Relaxed structures from a DFT study of an adlayer of atomic I on Si-terminated Mo5Si3(110)

They can include metastable forms and reference structures, such as a clean host or a free molecule. Learned potentials proposed many of the starting structures, and made any amorphous part.

A slab (IMo30Si24), relaxed in rev-vdW-DF2 with the first 21 atoms held:
55
Lattice="10.0396 0 0 -0.743 10.012 0 0 0 22.5" pbc="T T F"
Si 9.141 0.834 6
Si 7.344 2.503 6
Si 5.547 4.172 6
Si 3.75 5.84 6
Si 1.953 7.509 6
Si 0.156 9.178 6
Mo 6.842 0.161 7.01
Mo 1.4 1.508 7.01
Mo 3.248 3.498 7.01
Mo 7.846 4.845 7.01
Mo -0.346 6.835 7.01
Mo 4.251 8.183 7.01
Si 4.121 0.834 7.129
Si 0.527 4.172 7.129
Si 6.973 7.509 7.129
Mo 8.93 2.409 8.058
Mo 5.758 2.597 8.058
Mo 5.335 5.746 8.058
Mo 2.164 5.935 8.058
Mo 1.741 9.083 8.058
Mo 8.61 9.272 8.058
Mo 5.004 0.015 9.426
Si 0.77 0.834 9.379
Si 7.473 0.835 9.38
Mo 3.24 1.653 9.426
Mo 1.413 3.35 9.411
Si 3.874 4.177 9.38
Si 7.227 4.179 9.392
Mo -0.361 4.997 9.443
Mo 7.861 6.684 9.443
Si 0.273 7.502 9.392
Si 3.626 7.504 9.379
Mo 6.088 8.331 9.41
Mo 8.929 2.446 10.743
Mo 5.753 2.591 10.719
Mo 5.372 5.747 10.743
Mo 2.127 5.933 10.742
Mo 1.748 9.089 10.718
Mo 8.611 9.236 10.743
Mo 6.836 0.154 11.725
Mo 1.407 1.513 11.725
Mo 3.244 3.491 11.726
Mo 4.258 8.19 11.725
Si 4.122 0.834 11.839
Si 0.582 4.121 11.781
Si 6.918 7.56 11.78
Mo 7.841 4.84 11.87
Mo -0.341 6.841 11.87
Si 9.142 0.834 12.74
Si 3.749 5.84 12.74
Si 7.321 2.464 12.775
Si 5.511 4.144 12.777
Si 1.99 7.536 12.775
Si 0.182 9.216 12.776
I 8.769 5.841 14.327

A slab (I2Mo30Si24), relaxed in rev-vdW-DF2 with the first 21 atoms held:
56
Lattice="10.0396 0 0 -0.743 10.012 0 0 0 22.5" pbc="T T F"
Si 9.141 0.834 6
Si 7.344 2.503 6
Si 5.547 4.172 6
Si 3.75 5.84 6
Si 1.953 7.509 6
Si 0.156 9.178 6
Mo 6.842 0.161 7.01
Mo 1.4 1.508 7.01
Mo 3.248 3.498 7.01
Mo 7.846 4.845 7.01
Mo -0.346 6.835 7.01
Mo 4.251 8.183 7.01
Si 4.121 0.834 7.129
Si 0.527 4.172 7.129
Si 6.973 7.509 7.129
Mo 8.93 2.409 8.058
Mo 5.758 2.597 8.058
Mo 5.335 5.746 8.058
Mo 2.164 5.935 8.058
Mo 1.741 9.083 8.058
Mo 8.61 9.272 8.058
Mo 5.007 0.012 9.406
Si 0.773 0.842 9.393
Si 7.473 0.839 9.382
Mo 3.231 1.661 9.441
Mo 1.42 3.343 9.418
Si 3.865 4.174 9.393
Si 7.228 4.171 9.393
Mo -0.365 5 9.419
Mo 7.862 6.683 9.441
Si 0.281 7.501 9.393
Si 3.622 7.504 9.382
Mo 6.087 8.332 9.406
Mo 5.728 2.606 10.734
Mo 5.366 5.739 10.733
Mo 1.732 9.114 10.734
Mo 8.619 9.242 10.734
Mo 8.941 2.421 10.761
Mo 2.153 5.923 10.762
Mo 6.835 0.153 11.721
Si 0.527 4.172 11.707
Mo 4.258 8.191 11.721
Si 4.175 0.785 11.774
Si 6.919 7.559 11.774
Mo 1.4 1.518 11.859
Mo 3.239 3.498 11.86
Mo 7.854 4.845 11.861
Mo -0.345 6.826 11.86
Si 9.108 0.801 12.765
Si 7.315 2.467 12.765
Si 5.547 4.173 12.787
Si 3.78 5.877 12.765
Si 1.986 7.542 12.766
Si 0.155 9.178 12.787
I 2.333 2.495 14.332
I 8.761 5.848 14.332

A slab (I2Mo30Si24), relaxed in rev-vdW-DF2 with the first 21 atoms held:
56
Lattice="10.0396 0 0 -0.743 10.012 0 0 0 22.5" pbc="T T F"
Si 9.141 0.834 6
Si 7.344 2.503 6
Si 5.547 4.172 6
Si 3.75 5.84 6
Si 1.953 7.509 6
Si 0.156 9.178 6
Mo 6.842 0.161 7.01
Mo 1.4 1.508 7.01
Mo 3.248 3.498 7.01
Mo 7.846 4.845 7.01
Mo -0.346 6.835 7.01
Mo 4.251 8.183 7.01
Si 4.121 0.834 7.129
Si 0.527 4.172 7.129
Si 6.973 7.509 7.129
Mo 8.93 2.409 8.058
Mo 5.758 2.597 8.058
Mo 5.335 5.746 8.058
Mo 2.164 5.935 8.058
Mo 1.741 9.083 8.058
Mo 8.61 9.272 8.058
Mo 5.008 0.012 9.449
Si 0.77 0.811 9.384
Si 7.474 0.816 9.393
Mo 3.237 1.655 9.405
Mo 1.404 3.348 9.423
Si 3.88 4.169 9.379
Si 7.213 4.175 9.379
Mo -0.35 4.996 9.423
Mo 7.857 6.689 9.405
Si 0.284 7.532 9.384
Si 3.62 7.527 9.393
Mo 6.086 8.332 9.449
Mo 8.929 2.425 10.708
Mo 5.758 2.563 10.741
Mo 5.336 5.781 10.741
Mo 2.165 5.918 10.707
Mo 1.781 9.093 10.787
Mo 8.57 9.262 10.787
Mo 1.398 1.541 11.718
Mo 3.238 3.487 11.725
Mo 7.856 4.857 11.725
Mo -0.345 6.803 11.718
Si 4.059 0.89 11.786
Si 0.527 4.172 11.841
Si 7.035 7.454 11.786
Mo 6.839 0.174 11.863
Mo 4.255 8.169 11.863
Si 5.547 4.172 12.739
Si 9.171 0.921 12.753
Si 7.362 2.549 12.774
Si 3.732 5.795 12.774
Si 1.923 7.422 12.753
Si 0.156 9.178 12.803
I 5.175 9.178 14.325
I 0.158 9.178 15.344

A slab (I3Mo30Si24), relaxed in rev-vdW-DF2 with the first 21 atoms held:
57
Lattice="10.0396 0 0 -0.743 10.012 0 0 0 22.5" pbc="T T F"
Si 9.141 0.834 6
Si 7.344 2.503 6
Si 5.547 4.172 6
Si 3.75 5.84 6
Si 1.953 7.509 6
Si 0.156 9.178 6
Mo 6.842 0.161 7.01
Mo 1.4 1.508 7.01
Mo 3.248 3.498 7.01
Mo 7.846 4.845 7.01
Mo -0.346 6.835 7.01
Mo 4.251 8.183 7.01
Si 4.121 0.834 7.129
Si 0.527 4.172 7.129
Si 6.973 7.509 7.129
Mo 8.93 2.409 8.058
Mo 5.758 2.597 8.058
Mo 5.335 5.746 8.058
Mo 2.164 5.935 8.058
Mo 1.741 9.083 8.058
Mo 8.61 9.272 8.058
Mo 5.015 0.005 9.418
Si 0.776 0.837 9.394
Si 7.466 0.833 9.394
Mo 3.228 1.665 9.417
Mo 1.421 3.342 9.418
Si 3.872 4.17 9.394
Si 7.222 4.174 9.394
Mo -0.367 5.002 9.418
Mo 7.866 6.679 9.418
Si 0.278 7.508 9.394
Si 3.627 7.511 9.394
Mo 6.079 8.339 9.418
Mo 8.938 2.418 10.748
Mo 5.749 2.589 10.749
Mo 5.343 5.756 10.748
Mo 2.155 5.926 10.748
Mo 1.749 9.093 10.748
Mo 8.601 9.264 10.748
Si 4.121 0.835 11.706
Si 0.527 4.172 11.706
Si 6.972 7.51 11.707
Mo 6.833 0.151 11.853
Mo 1.41 1.519 11.854
Mo 3.239 3.488 11.853
Mo 7.855 4.856 11.854
Mo -0.356 6.826 11.853
Mo 4.261 8.194 11.854
Si 9.141 0.836 12.781
Si 7.343 2.504 12.781
Si 5.547 4.173 12.781
Si 3.749 5.841 12.781
Si 1.952 7.51 12.781
Si 0.155 9.178 12.781
I 2.325 2.504 14.336
I 8.771 5.84 14.336
I 5.174 9.181 14.337

A slab (I3Mo30Si24), relaxed in rev-vdW-DF2 with the first 21 atoms held:
57
Lattice="10.0396 0 0 -0.743 10.012 0 0 0 22.5" pbc="T T F"
Si 9.141 0.834 6
Si 7.344 2.503 6
Si 5.547 4.172 6
Si 3.75 5.84 6
Si 1.953 7.509 6
Si 0.156 9.178 6
Mo 6.842 0.161 7.01
Mo 1.4 1.508 7.01
Mo 3.248 3.498 7.01
Mo 7.846 4.845 7.01
Mo -0.346 6.835 7.01
Mo 4.251 8.183 7.01
Si 4.121 0.834 7.129
Si 0.527 4.172 7.129
Si 6.973 7.509 7.129
Mo 8.93 2.409 8.058
Mo 5.758 2.597 8.058
Mo 5.335 5.746 8.058
Mo 2.164 5.935 8.058
Mo 1.741 9.083 8.058
Mo 8.61 9.272 8.058
Mo 5.015 0.004 9.418
Si 0.777 0.837 9.394
Si 7.466 0.833 9.394
Mo 3.228 1.664 9.418
Mo 1.421 3.342 9.418
Si 3.872 4.17 9.394
Si 7.222 4.173 9.394
Mo -0.367 5.001 9.418
Mo 7.866 6.679 9.418
Si 0.278 7.507 9.394
Si 3.627 7.511 9.394
Mo 6.079 8.338 9.418
Mo 8.938 2.418 10.748
Mo 5.75 2.589 10.748
Mo 5.345 5.755 10.748
Mo 2.156 5.926 10.748
Mo 1.749 9.093 10.748
Mo 8.601 9.263 10.748
Si 4.121 0.834 11.706
Si 0.527 4.171 11.706
Si 6.973 7.509 11.707
Mo 6.833 0.151 11.855
Mo 1.41 1.519 11.854
Mo 3.238 3.488 11.854
Mo 7.855 4.856 11.854
Mo -0.356 6.825 11.854
Mo 4.261 8.193 11.854
Si 9.141 0.834 12.78
Si 7.343 2.503 12.781
Si 5.547 4.172 12.781
Si 3.751 5.84 12.78
Si 1.953 7.508 12.781
Si 0.156 9.178 12.78
I 2.325 2.503 14.337
I 8.769 5.84 14.337
I 5.176 9.176 14.337

A slab (I3Mo30Si24), relaxed in rev-vdW-DF2 with the first 21 atoms held:
57
Lattice="10.0396 0 0 -0.743 10.012 0 0 0 22.5" pbc="T T F"
Si 9.141 0.834 6
Si 7.344 2.503 6
Si 5.547 4.172 6
Si 3.75 5.84 6
Si 1.953 7.509 6
Si 0.156 9.178 6
Mo 6.842 0.161 7.01
Mo 1.4 1.508 7.01
Mo 3.248 3.498 7.01
Mo 7.846 4.845 7.01
Mo -0.346 6.835 7.01
Mo 4.251 8.183 7.01
Si 4.121 0.834 7.129
Si 0.527 4.172 7.129
Si 6.973 7.509 7.129
Mo 8.93 2.409 8.058
Mo 5.758 2.597 8.058
Mo 5.335 5.746 8.058
Mo 2.164 5.935 8.058
Mo 1.741 9.083 8.058
Mo 8.61 9.272 8.058
Mo 5.011 0.01 9.444
Si 0.767 0.817 9.382
Si 7.48 0.82 9.392
Mo 3.237 1.656 9.399
Mo 1.407 3.345 9.403
Si 3.882 4.17 9.379
Si 7.215 4.184 9.393
Mo -0.361 5.001 9.438
Mo 7.866 6.684 9.412
Si 0.279 7.523 9.398
Si 3.625 7.52 9.395
Mo 6.083 8.336 9.419
Mo 8.916 2.447 10.728
Mo 5.766 2.567 10.736
Mo 2.147 5.929 10.717
Mo 5.347 5.756 10.759
Mo 1.776 9.092 10.78
Mo 8.587 9.272 10.79
Mo 1.394 1.539 11.708
Mo 3.238 3.49 11.716
Si 6.975 7.51 11.705
Mo 6.841 0.157 11.847
Si 4.053 0.893 11.776
Si 0.573 4.132 11.775
Mo 7.844 4.861 11.854
Mo -0.335 6.837 11.852
Mo 4.271 8.168 11.862
Si 9.173 0.923 12.768
Si 7.343 2.512 12.788
Si 5.516 4.136 12.766
Si 3.731 5.795 12.77
Si 1.967 7.453 12.757
Si 0.19 9.209 12.828
I 8.764 5.882 14.314
I 5.136 9.223 14.325
I 0.663 9.36 15.332

A slab (I4Mo30Si24), relaxed in rev-vdW-DF2 with the first 21 atoms held:
58
Lattice="10.0396 0 0 -0.743 10.012 0 0 0 22.5" pbc="T T F"
Si 9.141 0.834 6
Si 7.344 2.503 6
Si 5.547 4.172 6
Si 3.75 5.84 6
Si 1.953 7.509 6
Si 0.156 9.178 6
Mo 6.842 0.161 7.01
Mo 1.4 1.508 7.01
Mo 3.248 3.498 7.01
Mo 7.846 4.845 7.01
Mo -0.346 6.835 7.01
Mo 4.251 8.183 7.01
Si 4.121 0.834 7.129
Si 0.527 4.172 7.129
Si 6.973 7.509 7.129
Mo 8.93 2.409 8.058
Mo 5.758 2.597 8.058
Mo 5.335 5.746 8.058
Mo 2.164 5.935 8.058
Mo 1.741 9.083 8.058
Mo 8.61 9.272 8.058
Mo 5.013 0.002 9.412
Si 0.773 0.842 9.387
Si 7.471 0.826 9.387
Mo 3.231 1.667 9.412
Mo 1.421 3.345 9.409
Si 3.879 4.182 9.401
Si 7.21 4.184 9.395
Mo -0.365 5 9.419
Mo 7.864 6.68 9.419
Si 0.289 7.496 9.395
Si 3.62 7.499 9.401
Mo 6.079 8.335 9.408
Mo 8.939 2.416 10.746
Mo 5.761 2.58 10.737
Mo 1.741 9.101 10.737
Mo 8.601 9.264 10.746
Mo 5.35 5.755 10.798
Mo 2.148 5.926 10.796
Si 4.122 0.834 11.698
Si 0.534 4.167 11.703
Si 6.965 7.514 11.703
Mo 6.836 0.153 11.833
Mo 1.407 1.514 11.832
Mo 3.259 3.48 11.845
Mo -0.362 6.833 11.848
Mo 4.241 8.2 11.846
Mo 7.859 4.845 11.852
Si 9.142 0.833 12.785
Si 7.358 2.493 12.785
Si 5.556 4.11 12.772
Si 1.943 7.57 12.772
Si 0.145 9.185 12.786
Si 3.747 5.84 12.876
I 2.327 2.476 14.299
I 8.768 5.841 14.333
I 5.172 9.207 14.301
I 3.754 5.834 15.44

A slab (I4Mo30Si24), relaxed in rev-vdW-DF2 with the first 21 atoms held:
58
Lattice="10.0396 0 0 -0.743 10.012 0 0 0 22.5" pbc="T T F"
Si 9.141 0.834 6
Si 7.344 2.503 6
Si 5.547 4.172 6
Si 3.75 5.84 6
Si 1.953 7.509 6
Si 0.156 9.178 6
Mo 6.842 0.161 7.01
Mo 1.4 1.508 7.01
Mo 3.248 3.498 7.01
Mo 7.846 4.845 7.01
Mo -0.346 6.835 7.01
Mo 4.251 8.183 7.01
Si 4.121 0.834 7.129
Si 0.527 4.172 7.129
Si 6.973 7.509 7.129
Mo 8.93 2.409 8.058
Mo 5.758 2.597 8.058
Mo 5.335 5.746 8.058
Mo 2.164 5.935 8.058
Mo 1.741 9.083 8.058
Mo 8.61 9.272 8.058
Mo 5.012 0.002 9.412
Si 0.772 0.843 9.387
Si 7.471 0.827 9.387
Mo 3.23 1.667 9.412
Mo 1.421 3.346 9.409
Si 3.88 4.182 9.401
Si 7.21 4.184 9.395
Mo -0.365 5 9.419
Mo 7.864 6.68 9.419
Si 0.289 7.496 9.395
Si 3.621 7.498 9.401
Mo 6.079 8.335 9.408
Mo 8.939 2.416 10.746
Mo 5.759 2.579 10.738
Mo 1.739 9.101 10.736
Mo 8.601 9.265 10.746
Mo 5.352 5.754 10.797
Mo 2.149 5.925 10.798
Si 4.121 0.833 11.698
Si 0.534 4.168 11.703
Si 6.965 7.514 11.703
Mo 6.834 0.154 11.833
Mo 1.406 1.516 11.832
Mo 3.258 3.478 11.845
Mo 7.861 4.847 11.849
Mo -0.362 6.835 11.85
Mo 4.24 8.2 11.846
Si 9.14 0.833 12.786
Si 7.357 2.495 12.786
Si 5.557 4.109 12.773
Si 1.943 7.571 12.77
Si 0.145 9.187 12.785
Si 3.749 5.839 12.876
I 2.327 2.473 14.3
I 8.771 5.84 14.333
I 5.173 9.203 14.3
I 3.719 5.85 15.44

A slab (I4Mo30Si24), relaxed in rev-vdW-DF2 with the first 21 atoms held:
58
Lattice="10.0396 0 0 -0.743 10.012 0 0 0 22.5" pbc="T T F"
Si 9.141 0.834 6
Si 7.344 2.503 6
Si 5.547 4.172 6
Si 3.75 5.84 6
Si 1.953 7.509 6
Si 0.156 9.178 6
Mo 6.842 0.161 7.01
Mo 1.4 1.508 7.01
Mo 3.248 3.498 7.01
Mo 7.846 4.845 7.01
Mo -0.346 6.835 7.01
Mo 4.251 8.183 7.01
Si 4.121 0.834 7.129
Si 0.527 4.172 7.129
Si 6.973 7.509 7.129
Mo 8.93 2.409 8.058
Mo 5.758 2.597 8.058
Mo 5.335 5.746 8.058
Mo 2.164 5.935 8.058
Mo 1.741 9.083 8.058
Mo 8.61 9.272 8.058
Mo 5.015 0.007 9.411
Si 0.775 0.835 9.394
Si 7.473 0.83 9.391
Mo 3.229 1.663 9.409
Mo 1.419 3.343 9.409
Si 3.88 4.179 9.397
Si 7.222 4.177 9.394
Mo -0.364 5.002 9.412
Mo 7.864 6.68 9.418
Si 0.275 7.513 9.392
Si 3.631 7.511 9.394
Mo 6.08 8.337 9.418
Mo 5.774 2.579 10.732
Mo 2.145 5.948 10.733
Mo 8.939 2.418 10.754
Mo 5.354 5.766 10.796
Mo 1.75 9.093 10.754
Mo 8.602 9.264 10.755
Si 4.118 0.852 11.695
Si 0.545 4.17 11.695
Si 6.971 7.508 11.712
Mo 6.835 0.156 11.839
Mo 1.415 1.524 11.844
Mo 3.266 3.517 11.849
Mo 7.868 4.842 11.849
Mo -0.35 6.828 11.839
Mo 4.246 8.205 11.849
Si 9.146 0.835 12.79
Si 7.358 2.498 12.794
Si 5.561 4.153 12.804
Si 3.733 5.853 12.807
Si 1.947 7.523 12.795
Si 0.156 9.183 12.79
I 2.346 2.53 14.308
I 8.809 5.811 14.317
I 5.141 9.218 14.316
I 4.944 5.342 15.284

A slab (I4Mo30Si24), relaxed in rev-vdW-DF2 with the first 21 atoms held:
58
Lattice="10.0396 0 0 -0.743 10.012 0 0 0 22.5" pbc="T T F"
Si 9.141 0.834 6
Si 7.344 2.503 6
Si 5.547 4.172 6
Si 3.75 5.84 6
Si 1.953 7.509 6
Si 0.156 9.178 6
Mo 6.842 0.161 7.01
Mo 1.4 1.508 7.01
Mo 3.248 3.498 7.01
Mo 7.846 4.845 7.01
Mo -0.346 6.835 7.01
Mo 4.251 8.183 7.01
Si 4.121 0.834 7.129
Si 0.527 4.172 7.129
Si 6.973 7.509 7.129
Mo 8.93 2.409 8.058
Mo 5.758 2.597 8.058
Mo 5.335 5.746 8.058
Mo 2.164 5.935 8.058
Mo 1.741 9.083 8.058
Mo 8.61 9.272 8.058
Mo 5.01 0.009 9.418
Si 0.779 0.816 9.398
Si 7.462 0.835 9.394
Mo 3.231 1.661 9.405
Mo 1.418 3.344 9.435
Si 3.892 4.169 9.398
Si 7.2 4.17 9.379
Mo -0.358 4.992 9.399
Mo 7.857 6.688 9.393
Si 0.281 7.528 9.379
Si 3.625 7.515 9.393
Mo 6.084 8.334 9.448
Mo 8.956 2.412 10.713
Mo 2.163 5.907 10.713
Mo 5.76 2.578 10.783
Mo 5.345 5.783 10.786
Mo 1.762 9.083 10.784
Mo 8.573 9.26 10.785
Si 4.12 0.836 11.703
Mo 7.881 4.839 11.704
Mo -0.337 6.801 11.704
Mo 6.827 0.175 11.849
Mo 1.399 1.504 11.848
Mo 3.252 3.499 11.848
Si 0.493 4.204 11.775
Si 7.054 7.434 11.778
Mo 4.237 8.197 11.848
Si 9.137 0.889 12.756
Si 7.415 2.551 12.771
Si 5.572 4.21 12.831
Si 3.694 5.84 12.757
Si 1.91 7.433 12.771
Si 0.118 9.149 12.83
I 2.377 2.453 14.299
I 5.264 9.094 14.313
I 5.684 4.71 15.33
I -0.371 9.005 15.33

A slab (I5Mo30Si24), relaxed in rev-vdW-DF2 with the first 21 atoms held:
59
Lattice="10.0396 0 0 -0.743 10.012 0 0 0 22.5" pbc="T T F"
Si 9.141 0.834 6
Si 7.344 2.503 6
Si 5.547 4.172 6
Si 3.75 5.84 6
Si 1.953 7.509 6
Si 0.156 9.178 6
Mo 6.842 0.161 7.01
Mo 1.4 1.508 7.01
Mo 3.248 3.498 7.01
Mo 7.846 4.845 7.01
Mo -0.346 6.835 7.01
Mo 4.251 8.183 7.01
Si 4.121 0.834 7.129
Si 0.527 4.172 7.129
Si 6.973 7.509 7.129
Mo 8.93 2.409 8.058
Mo 5.758 2.597 8.058
Mo 5.335 5.746 8.058
Mo 2.164 5.935 8.058
Mo 1.741 9.083 8.058
Mo 8.61 9.272 8.058
Mo 5.013 0.007 9.419
Si 0.775 0.821 9.394
Si 7.467 0.831 9.395
Mo 3.231 1.661 9.399
Mo 1.42 3.342 9.406
Si 3.888 4.172 9.394
Si 7.206 4.172 9.394
Mo -0.367 5.002 9.406
Mo 7.863 6.682 9.399
Si 0.279 7.522 9.395
Si 3.627 7.511 9.395
Mo 6.082 8.335 9.42
Mo 8.939 2.419 10.727
Mo 2.154 5.924 10.727
Mo 5.75 2.582 10.794
Mo 5.344 5.761 10.793
Mo 1.756 9.093 10.794
Mo 8.594 9.263 10.794
Si 4.11 0.845 11.699
Si 0.527 4.171 11.691
Si 6.985 7.497 11.699
Mo 6.836 0.154 11.848
Mo 1.389 1.522 11.829
Mo 3.233 3.508 11.829
Mo 7.86 4.835 11.83
Mo -0.335 6.821 11.83
Mo 4.258 8.189 11.847
Si 9.143 0.887 12.771
Si 7.395 2.508 12.77
Si 3.698 5.835 12.771
Si 1.952 7.457 12.771
Si 5.547 4.171 12.875
Si 0.155 9.177 12.874
I 2.297 2.529 14.27
I 8.797 5.815 14.27
I 5.175 9.178 14.332
I 5.546 4.174 15.437
I 0.155 9.177 15.438

A slab (I5Mo30Si24), relaxed in rev-vdW-DF2 with the first 21 atoms held:
59
Lattice="10.0396 0 0 -0.743 10.012 0 0 0 22.5" pbc="T T F"
Si 9.141 0.834 6
Si 7.344 2.503 6
Si 5.547 4.172 6
Si 3.75 5.84 6
Si 1.953 7.509 6
Si 0.156 9.178 6
Mo 6.842 0.161 7.01
Mo 1.4 1.508 7.01
Mo 3.248 3.498 7.01
Mo 7.846 4.845 7.01
Mo -0.346 6.835 7.01
Mo 4.251 8.183 7.01
Si 4.121 0.834 7.129
Si 0.527 4.172 7.129
Si 6.973 7.509 7.129
Mo 8.93 2.409 8.058
Mo 5.758 2.597 8.058
Mo 5.335 5.746 8.058
Mo 2.164 5.935 8.058
Mo 1.741 9.083 8.058
Mo 8.61 9.272 8.058
Mo 5.012 0.007 9.419
Si 0.776 0.82 9.394
Si 7.466 0.833 9.395
Mo 3.231 1.661 9.399
Mo 1.421 3.342 9.406
Si 3.888 4.172 9.394
Si 7.206 4.172 9.394
Mo -0.366 5.002 9.406
Mo 7.863 6.683 9.399
Si 0.278 7.523 9.394
Si 3.628 7.511 9.395
Mo 6.082 8.336 9.419
Mo 8.94 2.419 10.727
Mo 2.155 5.925 10.727
Mo 5.75 2.583 10.793
Mo 5.344 5.762 10.793
Mo 1.756 9.093 10.793
Mo 8.595 9.263 10.793
Si 4.109 0.846 11.699
Si 0.526 4.172 11.691
Si 6.984 7.499 11.699
Mo 6.837 0.154 11.848
Mo 1.389 1.522 11.829
Mo 3.233 3.51 11.829
Mo 7.86 4.835 11.829
Mo -0.334 6.822 11.829
Mo 4.257 8.19 11.848
Si 9.143 0.885 12.771
Si 7.396 2.507 12.77
Si 3.699 5.836 12.771
Si 1.952 7.457 12.77
Si 5.547 4.172 12.874
Si 0.157 9.177 12.874
I 2.296 2.53 14.269
I 8.792 5.82 14.269
I 5.172 9.18 14.332
I 5.548 4.167 15.438
I 0.171 9.175 15.438

A slab (I5Mo30Si24), relaxed in rev-vdW-DF2 with the first 21 atoms held:
59
Lattice="10.0396 0 0 -0.743 10.012 0 0 0 22.5" pbc="T T F"
Si 9.141 0.834 6
Si 7.344 2.503 6
Si 5.547 4.172 6
Si 3.75 5.84 6
Si 1.953 7.509 6
Si 0.156 9.178 6
Mo 6.842 0.161 7.01
Mo 1.4 1.508 7.01
Mo 3.248 3.498 7.01
Mo 7.846 4.845 7.01
Mo -0.346 6.835 7.01
Mo 4.251 8.183 7.01
Si 4.121 0.834 7.129
Si 0.527 4.172 7.129
Si 6.973 7.509 7.129
Mo 8.93 2.409 8.058
Mo 5.758 2.597 8.058
Mo 5.335 5.746 8.058
Mo 2.164 5.935 8.058
Mo 1.741 9.083 8.058
Mo 8.61 9.272 8.058
Mo 5.016 0.011 9.412
Si 0.756 0.836 9.402
Si 7.487 0.833 9.402
Mo 3.227 1.658 9.412
Mo 1.416 3.339 9.411
Si 3.888 4.15 9.387
Si 7.212 4.164 9.396
Mo -0.364 5.001 9.402
Mo 7.863 6.68 9.402
Si 0.287 7.517 9.395
Si 3.611 7.531 9.387
Mo 6.083 8.342 9.411
Mo 5.331 5.765 10.726
Mo 2.168 5.916 10.726
Mo 8.938 2.418 10.784
Mo 5.742 2.585 10.803
Mo 1.757 9.096 10.803
Mo 8.601 9.264 10.783
Si 4.121 0.835 11.703
Si 0.517 4.181 11.692
Si 6.981 7.501 11.692
Mo 6.849 0.149 11.844
Mo 1.393 1.521 11.844
Mo 3.233 3.502 11.831
Mo 7.834 4.853 11.832
Mo -0.334 6.829 11.832
Mo 4.266 8.179 11.831
Si 9.141 0.834 12.776
Si 5.539 4.242 12.763
Si 3.75 5.84 12.784
Si 1.961 7.439 12.762
Si 7.329 2.505 12.882
Si 0.171 9.176 12.882
I 2.318 2.546 14.299
I 8.768 5.843 14.271
I 5.178 9.139 14.298
I 7.098 2.583 15.438
I 0.415 9.095 15.437

A slab (I6Mo30Si24), relaxed in rev-vdW-DF2 with the first 21 atoms held:
60
Lattice="10.0396 0 0 -0.743 10.012 0 0 0 22.5" pbc="T T F"
Si 9.141 0.834 6
Si 7.344 2.503 6
Si 5.547 4.172 6
Si 3.75 5.84 6
Si 1.953 7.509 6
Si 0.156 9.178 6
Mo 6.842 0.161 7.01
Mo 1.4 1.508 7.01
Mo 3.248 3.498 7.01
Mo 7.846 4.845 7.01
Mo -0.346 6.835 7.01
Mo 4.251 8.183 7.01
Si 4.121 0.834 7.129
Si 0.527 4.172 7.129
Si 6.973 7.509 7.129
Mo 8.93 2.409 8.058
Mo 5.758 2.597 8.058
Mo 5.335 5.746 8.058
Mo 2.164 5.935 8.058
Mo 1.741 9.083 8.058
Mo 8.61 9.272 8.058
Mo 5.011 0.007 9.403
Si 0.756 0.842 9.395
Si 7.492 0.828 9.396
Mo 3.231 1.662 9.403
Mo 1.417 3.344 9.403
Si 3.897 4.165 9.396
Si 7.202 4.179 9.395
Mo -0.364 5 9.403
Mo 7.862 6.681 9.403
Si 0.303 7.502 9.396
Si 3.607 7.517 9.396
Mo 6.082 8.337 9.403
Mo 8.937 2.426 10.79
Mo 5.758 2.585 10.772
Mo 5.342 5.763 10.79
Mo 2.163 5.922 10.772
Mo 1.748 9.101 10.79
Mo 8.609 9.259 10.772
Si 4.116 0.845 11.69
Si 0.522 4.183 11.69
Si 6.967 7.52 11.69
Mo 6.852 0.168 11.831
Mo 1.397 1.511 11.831
Mo 3.258 3.506 11.831
Mo 7.842 4.848 11.831
Mo -0.337 6.843 11.83
Mo 4.248 8.186 11.831
Si 9.146 0.82 12.756
Si 5.552 4.158 12.756
Si 1.957 7.495 12.756
Si 7.356 2.507 12.891
Si 3.761 5.844 12.891
Si 0.167 9.182 12.891
I 2.269 2.568 14.267
I 8.713 5.906 14.267
I 5.119 9.243 14.267
I 7.524 2.467 15.448
I 3.93 5.805 15.448
I 0.334 9.142 15.448

A slab (I6Mo30Si24), relaxed in rev-vdW-DF2 with the first 21 atoms held:
60
Lattice="10.0396 0 0 -0.743 10.012 0 0 0 22.5" pbc="T T F"
Si 9.141 0.834 6
Si 7.344 2.503 6
Si 5.547 4.172 6
Si 3.75 5.84 6
Si 1.953 7.509 6
Si 0.156 9.178 6
Mo 6.842 0.161 7.01
Mo 1.4 1.508 7.01
Mo 3.248 3.498 7.01
Mo 7.846 4.845 7.01
Mo -0.346 6.835 7.01
Mo 4.251 8.183 7.01
Si 4.121 0.834 7.129
Si 0.527 4.172 7.129
Si 6.973 7.509 7.129
Mo 8.93 2.409 8.058
Mo 5.758 2.597 8.058
Mo 5.335 5.746 8.058
Mo 2.164 5.935 8.058
Mo 1.741 9.083 8.058
Mo 8.61 9.272 8.058
Mo 5.011 0.006 9.403
Si 0.754 0.841 9.396
Si 7.489 0.827 9.396
Mo 3.231 1.662 9.403
Mo 1.417 3.344 9.403
Si 3.895 4.165 9.396
Si 7.199 4.179 9.396
Mo -0.363 5 9.403
Mo 7.863 6.681 9.403
Si 0.301 7.502 9.396
Si 3.605 7.516 9.396
Mo 6.082 8.337 9.403
Mo 8.934 2.424 10.782
Mo 5.754 2.582 10.781
Mo 5.34 5.761 10.783
Mo 2.16 5.92 10.781
Mo 1.746 9.098 10.782
Mo 8.605 9.257 10.781
Si 4.121 0.835 11.689
Si 0.526 4.172 11.689
Si 6.972 7.51 11.689
Mo 6.849 0.163 11.831
Mo 1.395 1.506 11.831
Mo 3.254 3.501 11.831
Mo 7.84 4.844 11.831
Mo -0.34 6.838 11.831
Mo 4.246 8.181 11.831
Si 9.142 0.833 12.756
Si 5.547 4.171 12.756
Si 1.953 7.508 12.756
Si 7.345 2.503 12.892
Si 3.751 5.841 12.891
Si 0.157 9.178 12.891
I 2.32 2.508 14.268
I 8.765 5.845 14.267
I 5.171 9.183 14.267
I 7.359 2.499 15.452
I 3.767 5.836 15.452
I 0.168 9.175 15.452
